Relaxed point defects in Si15O8N14 (Pc)

Each is one defect in a periodic cell, named by the atoms that it adds and removes. Nearby atoms may have rearranged, and its site needn't be the most stable one. Unless it was free, the lattice is the bulk crystal's, which may come from another functional.

One N vacancy (N111O64Si120, net moment 1 μB), relaxed in r2SCAN:
295
Lattice="0 -10.9505 0 -0.6451 16.4258 9.6963 -33.0231 0 -0.1537" pbc="T T T"
Si -13.171 -7.371 0.096
Si -13.157 -1.884 0.093
Si -11.849 -10.106 0.183
Si -11.857 -4.634 0.178
O -14.728 -1.479 0.249
O -14.749 -7.012 0.251
Si -8.719 -10.111 0.391
Si -8.725 -4.638 0.391
O -10.301 -9.762 0.536
Si -7.413 -7.377 0.478
N -17.319 -6.084 0.505
O -10.308 -4.3 0.538
Si -7.413 -1.903 0.478
N -17.337 -0.632 0.542
N -16.638 -3.376 0.568
N -29.261 -8.898 0.74
N -16.719 -8.844 0.687
Si -4.275 -7.385 0.698
N -29.778 -6.163 0.704
N -29.248 -3.423 0.742
Si -4.275 -1.911 0.698
N -29.78 -0.689 0.703
Si -0.055 -9.085 0.84
O -5.86 -7.055 0.828
Si -2.968 -4.661 0.784
Si -0.053 -3.608 0.84
O -5.861 -1.586 0.832
Si -2.972 0.815 0.784
N -12.857 -8.885 0.874
N -12.271 -6.145 0.908
N -12.856 -3.404 0.863
N -12.246 -0.671 0.908
N -25.366 -8.913 1.028
N -25.385 -3.435 1.028
N -24.796 -6.174 1.065
O -31.792 -4.46 1.13
O -1.398 -4.442 1.121
N -24.775 -0.696 1.072
O -31.799 1.007 1.132
O -1.403 1.036 1.123
N -8.403 -6.147 1.168
N -7.836 -3.41 1.207
N -8.4 -0.671 1.168
N -7.83 2.066 1.208
N -20.994 -6.18 1.348
O -27.333 -7.079 1.397
Si -30.218 -4.67 1.439
N -20.391 -3.446 1.405
O -27.329 -1.584 1.403
N -20.996 -0.693 1.352
Si -30.224 0.802 1.439
N -20.29 2.061 1.446
O -33.124 -7.708 1.541
Si -28.92 -7.398 1.526
N -3.407 -6.154 1.519
N -3.936 -3.414 1.481
O -33.127 -2.232 1.54
Si -28.915 -1.919 1.526
N -3.409 -0.678 1.519
N -3.941 2.062 1.48
O -22.928 -4.299 1.704
O -22.888 1.204 1.71
Si -25.785 -7.405 1.756
Si -24.502 -4.664 1.845
Si -25.781 -1.921 1.758
Si -24.466 0.821 1.846
Si -21.4 -4.669 2.085
Si -17.94 -1.027 2.148
Si -21.351 0.837 2.093
Si -17.788 -6.325 2.168
Si -20.074 -1.922 2.172
Si -19.989 3.629 2.196
Si -16.42 -3.575 2.261
Si -16.443 1.942 2.417
Si -13.314 -3.565 2.516
Si -13.318 1.908 2.527
Si -12.013 -6.298 2.602
Si -12 -0.822 2.603
O -14.891 -3.944 2.665
O -14.896 1.521 2.701
Si -8.874 -0.82 2.816
Si -8.882 4.654 2.814
N -17.503 -4.763 2.92
Si -7.573 -3.557 2.901
Si -7.575 1.92 2.902
N -16.799 -2.045 2.989
O -10.455 -1.165 2.964
N -16.737 3.54 3.025
O -10.464 4.311 2.954
N -29.94 -4.801 3.127
Si -4.435 -3.559 3.121
N -29.942 0.674 3.126
Si -4.437 1.917 3.122
O -6.022 -3.885 3.249
N -29.419 -2.067 3.165
Si -3.132 -0.81 3.208
N -29.417 3.407 3.167
Si -3.13 4.665 3.208
N -12.414 -4.786 3.333
N -12.995 -2.053 3.289
Si -0.218 -1.871 3.264
N -12.41 0.689 3.334
O -6.023 1.595 3.254
N -13.013 3.427 3.295
Si -0.216 3.604 3.264
N -24.96 -4.817 3.497
N -25.53 -2.07 3.454
O -1.562 -1.035 3.544
N -24.946 0.665 3.493
N -25.538 3.402 3.452
O -1.561 4.438 3.544
N -8.561 -4.788 3.593
N -7.986 -2.048 3.632
O -31.958 -1.02 3.559
N -8.562 0.689 3.594
N -7.994 3.427 3.632
O -31.956 4.456 3.558
O -27.495 -3.898 3.826
N -20.505 -2.124 3.846
N -21.124 0.644 3.786
O -27.494 1.569 3.834
N -21.157 6.106 3.78
N -4.101 -2.056 3.905
Si -30.383 -0.818 3.864
N -3.571 0.684 3.943
N -20.473 3.378 3.853
N -4.101 3.42 3.905
Si -30.381 4.658 3.864
N -3.568 6.159 3.943
Si -29.08 -3.568 3.95
O -33.292 -3.248 3.964
Si -29.079 1.904 3.951
O -33.288 2.227 3.964
O -23.058 -1.222 4.111
O -23.068 4.231 4.129
Si -25.945 -3.579 4.185
Si -25.942 1.892 4.184
Si -24.633 -0.848 4.268
Si -24.642 4.621 4.271
Si -17.799 0.993 4.376
Si -21.522 -0.877 4.508
Si -21.531 4.584 4.518
Si -20.104 1.823 4.572
Si -17.966 6.433 4.587
Si -20.183 7.287 4.618
Si -16.572 -1.837 4.677
Si -16.564 3.698 4.731
Si -13.458 -1.896 4.938
Si -13.465 3.596 4.949
Si -12.168 0.844 5.031
Si -12.156 6.318 5.029
O -15.031 -1.521 5.068
O -15.023 4.03 5.126
Si -9.041 0.837 5.241
Si -9.035 6.313 5.24
N -17.555 -0.55 5.281
Si -7.737 3.572 5.327
Si -7.733 9.048 5.327
O -10.621 1.188 5.389
N -16.975 2.17 5.427
N -17.627 4.903 5.374
O -10.612 6.673 5.382
N -17.005 7.615 5.436
Si -4.599 3.565 5.546
Si -4.598 9.041 5.546
N -30.099 -0.687 5.552
Si -3.295 0.815 5.632
N -29.584 2.054 5.59
N -30.099 4.789 5.552
Si -3.293 6.289 5.632
N -29.578 7.53 5.591
Si -0.377 1.865 5.688
N -13.173 2.072 5.713
O -6.185 3.896 5.676
Si -0.377 7.34 5.688
N -13.158 7.542 5.717
O -6.182 9.374 5.679
N -12.57 -0.671 5.759
N -12.543 4.803 5.759
N -25.091 -0.689 5.922
N -25.681 2.042 5.878
N -25.108 4.783 5.921
N -25.69 7.52 5.878
N -8.728 -0.675 6.017
O -32.122 1.006 5.981
O -1.725 1.037 5.969
N -8.727 4.802 6.018
O -32.118 6.486 5.979
O -1.724 6.509 5.97
N -8.15 2.063 6.057
N -8.143 7.538 6.056
O -27.651 3.872 6.243
N -21.306 4.785 6.21
O -27.647 9.36 6.245
N -21.303 10.261 6.198
Si -30.547 0.803 6.288
N -20.562 2.054 6.258
N -4.265 2.061 6.329
Si -30.543 6.281 6.287
N -20.635 7.542 6.285
N -4.263 7.537 6.329
O -33.447 3.242 6.387
Si -29.239 3.554 6.373
N -3.732 4.796 6.367
O -33.449 8.717 6.388
Si -29.234 9.032 6.374
N -3.729 10.272 6.367
O -23.194 1.219 6.541
Si -26.102 3.551 6.606
O -23.219 6.674 6.55
Si -26.097 9.034 6.605
Si -24.771 0.828 6.694
Si -24.795 6.297 6.694
Si -21.683 6.317 6.94
Si -21.652 11.798 6.913
Si -20.298 3.624 7.038
Si -18.107 4.615 7.03
Si -20.299 9.103 7.029
Si -18.082 10.101 6.952
Si -16.757 1.918 7.105
Si -16.763 7.388 7.129
Si -13.647 1.915 7.363
Si -13.643 7.388 7.362
Si -12.326 4.656 7.458
O -15.222 7.019 7.492
Si -12.336 10.129 7.457
O -15.223 12.492 7.5
Si -9.201 4.656 7.667
Si -9.206 10.13 7.665
O -10.781 4.315 7.83
N -17.788 6.158 7.816
Si -7.894 7.396 7.751
O -10.788 9.788 7.818
N -17.798 11.635 7.755
Si -7.896 12.869 7.751
N -17.125 3.44 7.862
N -17.147 8.908 7.868
N -29.735 3.408 8.015
N -30.262 6.149 7.975
Si -4.757 7.393 7.971
N -29.735 8.885 8.015
N -30.264 11.625 7.976
Si -4.759 12.867 7.971
N -13.334 3.43 8.139
Si -0.538 3.604 8.111
Si -3.453 4.665 8.056
O -6.343 7.07 8.107
N -13.34 8.903 8.142
Si -0.538 9.078 8.112
Si -3.451 10.141 8.056
O -6.345 12.54 8.105
N -12.746 6.168 8.183
N -12.748 11.643 8.179
N -25.859 3.406 8.302
N -25.267 6.14 8.343
N -25.852 8.882 8.3
N -25.251 11.62 8.343
O -1.883 4.439 8.39
O -32.277 4.455 8.403
N -8.884 6.167 8.442
O -32.277 9.927 8.405
O -1.882 9.916 8.391
N -8.89 11.641 8.441
N -8.314 8.904 8.479
N -8.31 14.379 8.479
N -21.462 6.12 8.635
N -21.445 11.582 8.608
Si -30.703 4.657 8.711
O -27.814 7.049 8.674
N -20.774 8.846 8.699
Si -30.703 10.133 8.712
O -27.812 12.515 8.662
N -20.804 14.312 8.694
N -3.89 6.159 8.791
Si -29.4 7.381 8.798
O -33.614 7.702 8.813
N -4.421 8.895 8.754
N -3.89 11.635 8.791
Si -29.396 12.854 8.797
O -33.612 13.179 8.812
N -4.424 14.37 8.753
Si -26.263 7.371 9.029
O -23.378 9.71 8.966
Si -26.263 12.843 9.026
O -23.385 15.19 8.959
Si -24.952 10.1 9.116
Si -24.958 15.575 9.116
Si -21.837 10.063 9.345
Si -18.269 11.881 9.419
Si -21.85 15.541 9.351
Si -18.281 6.398 9.482
Si -20.476 7.293 9.47
Si -20.494 12.761 9.461
Si -16.942 9.089 9.575
Si -16.907 14.585 9.557
